Relaxed structures: amorphous Si66Al22B12 oxynitride with 52% N

A learned potential made each cell by melting and quenching, and DFT then relaxed it at 0 K.

A cell of the glass, with its volume free (Al9B5N30O28Si26), relaxed in r2SCAN+rVV10:
98
Lattice="10.3933 0 0 0 10.3933 0 0 0 10.3933" pbc="T T T"
O 6.462 9.791 0.22
Si 9.159 1.488 0.331
Si 0.877 9.695 0.339
N 9.652 10.215 0.32
Si 6.205 8.219 0.395
N 1.604 8.178 0.494
N 4.334 1.065 0.638
Si 6.343 4.644 0.611
N 7.516 1.451 0.872
Si 4.12 2.75 1.023
O 4.741 7.809 0.98
Si 1.446 1.933 1.13
N 1.737 5.422 1.075
Al 8.024 9.898 1.29
B 3.49 0.23 1.365
N 1.962 0.294 1.417
O 7.55 8.059 1.368
N 10.215 2.217 1.465
N 5.613 3.408 1.523
O 7.359 5.499 1.484
Si 1.284 6.965 1.609
N 2.611 2.883 1.895
O 10.102 6.938 1.941
Al 8.43 6.652 2.139
Si 6.75 2.238 2.275
Si 4.102 8.002 2.448
O 3.805 9.667 2.415
Si 1.95 4.369 2.469
Si 9.814 2.681 3.041
N 2.493 7.569 3.011
O 8.326 10.195 2.965
N 8.114 2.923 3.149
O 0.33 9.28 3.093
Al 2.002 9.55 3.061
N 5.729 1.373 3.226
N 0.339 4.134 3.213
O 5.379 7.635 3.381
N 2.919 4.782 3.848
Si 9.625 10.157 3.882
N 8.54 6.233 4.009
N 10.335 1.385 4.145
Si 9.937 5.139 4.338
Al 2.281 6.368 4.536
O 2.3 0.043 4.694
Si 6.001 0.879 4.742
B 7.279 5.915 4.732
Si 7.781 3.32 4.772
Si 5.78 8.249 4.847
O 0.519 6.328 4.902
O 6.473 9.681 4.88
N 6.748 4.658 5.005
Si 1.181 1.415 5.305
O 9.255 3.954 5.286
O 2.072 2.753 5.447
Si 3.158 4.057 5.437
Al 8.901 7.603 5.379
O 4.205 8.482 5.353
N 9.381 9.365 5.364
N 6.9 7.158 5.512
N 7.106 1.943 5.603
Si 3.551 9.913 5.751
N 4.632 0.772 5.856
N 2.939 5.693 6.165
N 4.463 3.469 6.482
Al 6.036 4.381 6.658
N 0.65 0.751 6.822
Si 9.63 10.076 6.88
B 7.331 6.7 6.988
N 8.715 6.962 7.146
O 2.785 9.555 7.127
Si 4.542 1.877 7.173
Si 7.342 1.736 7.283
B 3.176 6.231 7.353
O 8.383 0.531 7.493
O 7.785 3.376 7.522
N 6.268 5.891 7.612
Si 1.954 0.38 7.876
B 9.895 7.466 7.934
O 9.923 8.887 7.926
N 3.044 1.667 7.99
N 5.914 1.54 8.237
O 1.814 4.241 8.496
N 0.669 6.876 8.503
N 3.607 6.888 8.463
Si 5.283 6.451 8.854
Si 2.561 2.945 9.024
Si 8.494 3.702 9.017
Al 2.045 7.895 9.103
O 1.644 9.852 9.199
O 9.172 2.247 9.296
O 6.173 7.754 9.27
O 9.536 4.817 9.373
Al 0.802 5.297 9.464
O 1.479 2.086 9.91
O 3.824 3.397 9.929
O 7.156 3.864 9.858
Al 5.987 1.031 10.085
O 5.258 5.546 10.199

A cell of the glass, with its volume free (Al9B5N32O29Si28), relaxed in r2SCAN+rVV10:
103
Lattice="10.6552 0 0 0 10.6552 0 0 0 10.6552" pbc="T T T"
Si 1.798 2.675 0.094
N 7.391 0.423 0.312
Si 7.061 3.955 0.38
Si 5.78 6.405 0.496
O 3.849 9.342 0.532
N 5.812 2.826 0.616
Al 2.679 5.586 0.901
O 4.382 5.849 0.944
O 3.053 2.214 1.03
N 0.249 2.604 0.964
O 1.223 0.127 1.067
O 1.677 6.966 1.138
N 9.594 6.553 1.247
Si 4.547 2.249 1.608
N 7.894 4.344 1.737
Si 6.718 0.068 1.816
O 7.057 9.192 1.847
N 5.073 0.612 1.884
O 6.707 6.59 1.869
Si 0.353 7.141 2.028
Si 4.126 9.827 2.056
Si 8.396 5.976 2.341
O 0.213 8.76 2.344
Si 1.097 10.097 2.507
Si 0.054 2.235 2.581
O 2.743 4.896 2.577
N 4.574 3.368 2.949
Al 6.528 8.023 2.94
N 2.698 9.964 3.025
B 4.019 4.659 3.13
O 7.366 0.666 3.249
N 4.858 8.728 3.242
N 9.179 2.294 3.291
Si 8.158 3.653 3.282
N 0.252 0.645 3.52
O 8.179 7.383 3.504
N 0.558 6.435 3.597
O 1.087 3.037 3.669
O 8.827 5.075 3.743
Al 1.422 4.819 3.781
Si 9.058 0.589 3.97
B 5.448 2.858 3.952
O 4.566 5.589 4.021
O 8.903 9.615 4.127
N 6.832 3.147 4.228
Si 3.485 9.031 4.256
B 1.151 7.441 4.489
N 5.159 1.573 4.579
N 2.611 7.582 4.638
Si 6.852 1.485 4.726
Si 9.19 8.123 4.676
Al 1.142 1.678 5.026
N 0.234 8.341 5.128
Si 3.506 6.216 5.151
N 2.431 4.9 5.316
N 8.194 0.877 5.536
N 3.731 9.954 5.661
Si 4.233 0.934 5.839
O 8.539 7.46 5.999
O 1.118 0.285 6.24
N 2.97 2.089 6.297
N 0.662 2.855 6.479
Si 2.183 3.753 6.499
N 4.364 6.926 6.494
Si 0.575 9.362 6.488
O 9.061 4.508 6.621
O 5.538 0.789 6.832
Al 8.37 6.053 6.95
Al 3.603 8.714 7.042
Si 8.657 0.43 7.137
B 5.435 6.387 7.082
O 9.772 9.862 7.089
Si 9.905 3.361 7.37
N 1.774 8.608 7.419
Al 1.64 1.472 7.578
N 6.554 5.9 7.595
O 9.166 1.914 7.651
O 2.142 4.568 7.892
Si 5.82 0.009 8.214
N 7.542 10.499 8.323
N 4.7 9.402 8.418
O 8.48 6.223 8.81
B 7.156 5.823 8.917
N 10.375 3.791 8.952
Si 1.552 7.907 8.96
Si 1.04 4.891 9.131
O 5.454 1.234 9.247
N 0.53 6.56 9.172
N 1.649 1.421 9.424
O 3.118 7.547 9.41
Si 4.325 8.573 9.847
O 0.987 9.174 9.816
N 9.803 0.541 9.899
Si 8.444 10.183 9.857
O 7.878 2.846 10.001
O 8.8 8.635 10.029
Al 9.746 2.42 10.072
Al 9.561 7.049 10.072
Si 0.75 0.085 10.166
N 6.635 5.33 10.151
Si 6.584 1.708 10.263
O 5.665 7.753 10.284
N 1.996 4.341 10.432

A cell of the glass, with its volume free (Al9B5N30O28Si26), relaxed in r2SCAN+rVV10:
98
Lattice="10.3623 0 0 0 10.3623 0 0 0 10.3623" pbc="T T T"
N 8.294 0.348 0.145
B 2.488 3.093 0.091
Si 4.072 9.189 0.107
O 5.927 5.409 0.389
Si 4.484 4.627 0.494
O 8.098 2.717 0.675
N 1.359 6.686 0.715
O 0.106 8.944 0.759
Si 9.744 10.321 0.908
N 2.825 9.786 1.026
Si 6.819 10.137 0.95
N 4.775 7.941 1.109
N 1.718 3.722 1.164
Si 2.065 0.903 1.275
N 0.329 1.186 1.471
Si 1.048 5.244 1.508
Al 1.61 8.538 1.69
O 7.196 8.738 1.737
O 4.349 4.144 2.02
O 9.849 4.594 1.999
N 6.406 0.875 2.147
Al 7.32 2.487 2.274
Al 10.309 2.734 2.393
O 8.423 6.644 2.373
B 4.353 7.617 2.434
O 2.814 1.688 2.549
O 7.059 4.323 2.51
Si 8.454 5.108 2.808
O 2.997 7.557 2.778
Al 2.634 3.492 2.956
O 1.778 5.342 3.028
Si 8.025 8.1 2.957
O 9.234 9.174 3.112
O 8.785 2.531 3.336
N 1.544 9.666 3.312
O 5.29 7.303 3.354
Al 5.312 4.014 3.6
Si 5.977 0.821 3.825
O 0.995 3.036 3.816
O 6.21 2.504 3.918
Si 2.048 6.696 3.9
O 0.575 7.386 3.899
Al 2.778 0.522 3.986
Si 0.214 9.05 4.08
O 4.512 0.265 4.18
N 3.694 3.751 4.411
O 8.678 4.954 4.455
N 7.584 7.738 4.652
O 7.146 0.214 4.79
O 5.92 5.331 4.76
Si 5.934 7.045 4.818
Al 8.414 3.114 5.033
N 2.978 6.397 5.254
N 1.803 1.112 5.479
Si 1.034 2.661 5.464
Si 3.238 4.681 5.712
Al 8.631 6.319 5.69
N 10.04 9.491 5.659
Al 8.061 9.456 5.777
B 3.471 7.617 5.909
N 9.794 2.591 6.092
N 4.97 7.599 6.135
N 1.68 4.16 6.272
N 2.523 8.661 6.287
Si 1.23 10.044 6.293
N 7.157 3.453 6.369
Si 6.157 4.813 6.418
O 10.211 6.357 6.374
N 7.123 6.184 6.802
N 4.495 4.651 6.961
Si 0.711 5.29 7.232
Si 6.27 7.543 7.356
N 7.153 9 7.413
B 4.591 1.04 7.564
N 6.051 1.203 7.623
N 3.583 2.04 7.73
Si 6.973 2.582 7.822
Si 9.77 2.886 7.784
N 4.396 9.996 7.777
Si 2.937 9.182 7.865
N 1.615 10.272 7.99
O 9.927 4.489 8.087
Si 4.333 3.492 8.243
O 0.819 2.367 8.345
O 1.726 6.037 8.323
Si 6.058 10.004 8.296
Si 2.116 1.445 8.527
N 8.436 2.214 8.639
O 5.928 3.503 8.716
O 5.763 7.287 8.884
N 3.13 8.212 9.245
Si 2.29 6.769 9.656
N 3.607 3.734 9.765
N 5.67 9.888 10.026
B 8.3 1.817 10.069
N 2.401 1.701 10.186
O 3.757 6.056 10.227
Si 5.284 6.835 10.314

A cell of the glass, with its volume free (Al9B5N32O29Si28), relaxed in r2SCAN+rVV10:
103
Lattice="10.6271 0 0 0 10.6271 0 0 0 10.6271" pbc="T T T"
O 7.095 1.895 0.112
O 9.212 8.249 0.073
N 0.913 9.159 0.365
Si 0.22 0.155 0.466
O 3.285 2.953 0.546
Si 2.988 1.113 0.835
Si 6.403 3.234 0.759
Si 8.556 5.229 0.82
N 9.138 0.596 0.858
O 5.399 6.715 1.139
N 1.305 1.21 1.312
O 7.604 4.068 1.405
O 10.052 4.895 1.375
O 2.964 7.316 1.478
N 7.98 6.675 1.634
Si 9.254 7.838 1.653
Si 1.532 8.169 1.721
N 3.994 0.403 1.863
B 6.581 6.915 1.881
N 5.431 2.67 2.006
Si 3.972 3.501 2.145
N 0.153 7.211 2.16
Si 8.397 10.612 2.27
N 6.761 0.011 2.408
Si 5.349 1.049 2.539
N 9.125 9.175 2.744
Si 0.004 5.604 2.778
Si 1.237 1.922 2.889
N 4.048 4.929 2.925
Al 4.321 6.719 2.85
O 1.931 9.151 2.939
O 2.656 2.826 3.043
O 6.157 7.361 3.095
O 10.544 2.774 3.248
O 1.426 5.2 3.347
N 9.533 5.19 4.033
O 1.328 0.856 4.066
Al 2.723 4.43 4.134
N 5.589 1.109 4.248
Si 6.71 10.483 4.212
Si 1.718 9.932 4.325
Si 9.756 3.579 4.467
Si 9.386 9.243 4.488
N 8.437 0.148 4.607
N 3.956 7.333 4.589
Al 6.86 7.536 4.743
O 8.412 2.754 4.915
N 6.045 9.177 4.964
O 0.309 9.383 4.972
N 3.14 9.98 5.24
N 8.687 7.936 5.288
Si 4.404 8.846 5.262
N 6.987 5.866 5.367
O 5.582 3.426 5.493
Al 8.795 6.048 5.477
Si 5.436 1.861 5.74
O 10.614 3.625 5.847
Si 8.377 1.455 5.923
N 2.73 3.941 5.893
B 4.294 6.902 5.952
Si 5.985 4.84 6.194
N 4.45 5.584 6.421
B 3.28 0.123 6.483
N 3.961 1.421 6.48
B 3.146 5.099 6.646
N 6.772 1.294 6.705
N 4.575 8.038 6.804
Si 2.961 2.697 6.995
N 9.555 1.57 7.158
O 9.311 6.221 7.242
O 8.113 9.879 7.216
Si 0.087 2.879 7.295
Al 8.776 8.123 7.254
N 1.525 2.043 7.523
O 2.29 5.798 7.493
O 6.593 4.497 7.651
N 2.83 10.155 7.709
Si 6.891 0.078 7.919
O 7.206 7.603 7.895
Si 5.679 8.017 8.094
Al 9.548 0.01 8.209
N 10.16 8.917 8.277
O 3.642 3.321 8.411
N 0.193 4.228 8.483
Al 1.742 0.66 8.588
N 5.591 9.79 8.58
Si 9.679 5.539 8.722
Si 1.489 5.425 8.844
Si 3.887 9.874 8.978
Al 6.555 5.354 9.13
O 8.037 0.44 9.245
O 5.313 6.78 9.193
O 0.217 0.612 9.494
N 0.36 6.546 9.451
Si 10.575 8.213 9.734
N 8.339 5.349 9.753
O 3.099 0.601 9.89
Si 3.904 3.924 9.864
O 2.895 5.292 9.937
O 3.617 8.579 9.859
N 5.507 4.191 10.281
B 8.09 1.035 10.503
Al 4.086 7.064 10.579

A cell of the glass, with its volume free (Al9B5N30O28Si26), relaxed in r2SCAN+rVV10:
98
Lattice="10.499 0 0 0 10.499 0 0 0 10.499" pbc="T T T"
Si 0.181 1.566 0.011
Si 1.605 4.234 0.016
O 3.235 4.029 0.14
O 7.787 1.456 0.269
Si 8.346 5.415 0.461
Si 5.995 9.44 0.502
Si 3.918 2.606 0.593
N 5.552 2.922 0.666
Si 1.196 6.971 0.714
N 0.982 2.865 0.792
Al 3.217 8.832 0.77
O 8.37 6.965 0.895
O 1.036 5.4 1.031
O 0.204 8.195 1.038
Si 6.564 1.733 1.341
O 2.633 7.303 1.268
N 5.543 0.334 1.44
N 0.56 0.665 1.572
O 6.484 8.433 1.695
O 8.428 4.494 1.789
Si 10.442 9.591 1.883
N 3.295 1.907 2.039
Si 8.009 8.095 1.997
O 8.824 9.517 1.972
Si 1.51 1.99 2.221
Si 4.216 0.472 2.536
N 3.233 9.619 2.463
N 7.068 2.029 2.961
Al 8.093 3.614 3.229
O 0.668 9.084 3.274
O 4.543 4.284 3.368
O 8.251 7.531 3.478
Si 2.241 8.839 3.574
O 10.441 6.102 3.746
N 1.627 2.605 3.829
Al 3.606 2.82 3.923
N 4.602 1.015 4.165
Si 6.447 1.037 4.228
N 2.657 7.303 4.189
O 6.624 9.898 4.377
N 9.347 3.141 4.539
Al 1.471 5.956 4.532
Si 9.35 7.013 4.511
Si 5.243 4.602 4.808
N 7.048 4.385 4.862
Si 0.497 3.169 5.042
O 2.163 9.713 5.161
O 4.816 6.083 5.447
Si 3.87 7.403 5.454
N 4.411 3.354 5.598
N 4.747 8.833 5.585
B 6.109 9.358 5.566
Al 3.833 10.472 5.637
N 7.206 1.53 5.736
Si 8.034 3.033 5.689
N 1.427 4.615 5.715
N 10.271 8 5.665
N 8.392 6.417 5.837
B 7.852 5.122 5.995
Si 1.252 8.665 6.185
O 2.533 7.558 6.638
N 0.507 2.555 6.668
B 7.488 0.55 6.804
N 6.812 9.746 6.789
N 8.216 4.116 7.003
Si 9.357 7.249 6.981
Si 4.398 2.664 7.061
N 3.797 0.992 7.16
Si 1.463 3.886 7.282
O 10.311 6.185 7.692
N 0.992 9.117 7.746
N 8.387 0.897 7.884
Al 10.083 1.667 7.904
O 2.904 3.114 7.869
O 8.519 8.097 8.054
O 5.469 3.116 8.161
Si 7.033 8.772 8.22
O 5.895 7.642 8.387
Si 2.832 1.484 8.488
Al 2.202 7.831 8.516
Al 8.695 4.105 8.791
N 1.183 4.587 8.843
N 1.221 1.139 8.921
O 3.681 7.042 8.88
B 0.266 5.773 8.958
Si 0.803 9.98 9.15
B 4.767 7.782 9.202
O 9.667 2.63 9.377
O 1.014 6.922 9.544
Si 8.25 0.406 9.564
Al 5.932 3.791 9.661
N 7.099 9.679 9.685
N 7.317 4.814 9.77
O 9.632 5.334 9.822
N 9.872 0.002 9.946
O 3.604 1.51 9.898
O 2.059 9.248 9.945
N 4.692 8.723 10.273

A cell of the glass, with its volume free (Al9B4N31O29Si28), relaxed in r2SCAN+rVV10:
101
Lattice="10.5281 0 0 0 10.5281 0 0 0 10.5281" pbc="T T T"
O 7.205 2.272 0.372
O 1.341 5.843 0.369
N 8.848 4.677 0.517
O 3.136 9.831 0.501
N 10.238 8.463 0.593
O 9.816 2.027 0.834
N 6.209 4.843 0.94
Si 1.851 0.433 1.037
O 7.876 7.011 1.003
N 6.015 9.982 1.013
Si 4.666 5.766 1.057
Si 6.517 3.168 1.541
Si 9.326 3.355 1.578
Al 4.496 9.128 1.597
N 4.503 7.351 1.733
Si 7.721 5.559 1.781
N 5.225 2.185 1.928
Si 10.117 9.148 2.125
N 2.384 1.544 2.241
O 3.684 5.131 2.248
N 0.825 10.28 2.23
Si 5.892 0.539 2.266
O 0.183 3.792 2.291
O 8.613 9.678 2.345
N 7.895 3.49 2.53
Si 3.892 1.812 2.866
Si 3.602 6.634 2.994
N 4.445 10.356 3.012
O 0.203 6.027 3.357
B 0.781 7.232 3.447
N 7.467 5.886 3.458
O 10.412 8.253 3.457
Si 1.51 0.565 3.552
N 6.894 0.78 3.571
N 2.222 7.488 3.569
Si 0.413 4.486 3.737
Si 7.837 9.92 3.746
O 6.935 8.565 4.059
O 4.756 6.685 4.175
Al 7.959 4.223 4.277
O 1.939 4.4 4.34
Si 6.536 7.011 4.345
O 0.818 1.667 4.475
N 4.101 1.878 4.521
N 2.408 9.954 4.625
Si 3.996 0.158 4.72
B 2.496 8.486 4.674
N 9.744 3.828 4.772
O 8.958 10.377 4.822
Al 6.028 1.809 4.917
O 6.477 3.574 5.007
Si 0.12 2.639 5.622
B 2.338 4.164 5.658
O 3.013 7.861 5.803
Al 4.454 6.25 5.943
O 4.999 0.018 5.996
N 6.241 6.662 5.968
Si 8.608 0.68 6.181
N 3.594 4.598 6.21
N 7.316 1.701 6.308
N 1.333 3.49 6.502
O 9.932 1.554 6.586
Si 6.808 3.249 6.787
O 7.773 4.636 6.783
O 0.655 7.227 6.86
O 8.592 7.175 6.909
Si 7.317 6.187 7.126
O 8.252 9.924 7.106
N 5.185 2.785 7.231
B 4.014 3.594 7.256
Al 2.312 7.274 7.351
Al 5.042 0.874 7.633
O 4.099 6.842 7.633
Si 9.909 7.387 7.792
Si 1.614 3.813 8.156
O 3.147 3.29 8.327
O 3.63 0.008 8.388
O 1.846 5.547 8.41
O 10.163 9.049 8.384
Si 8.726 9.954 8.619
O 7.327 3.236 8.682
N 6.581 6.077 8.699
N 6.334 0.51 8.951
Si 5.082 6.843 8.951
N 9.005 1.034 9.158
N 2.26 8.083 9.178
N 0.423 3.389 9.308
N 9.615 6.584 9.265
Si 7.431 1.726 9.38
Si 3.545 9.308 9.39
N 5.069 8.504 9.5
N 7.89 8.891 9.642
Al 7.328 4.73 9.746
Si 2.392 6.328 9.81
Al 0.755 9.171 9.789
Si 10.427 1.783 9.858
Si 6.36 9.612 9.939
N 4.046 5.917 10.017
N 1.076 0.514 10.054
Al 10.431 5.114 10.102
Si 8.872 7.692 10.428
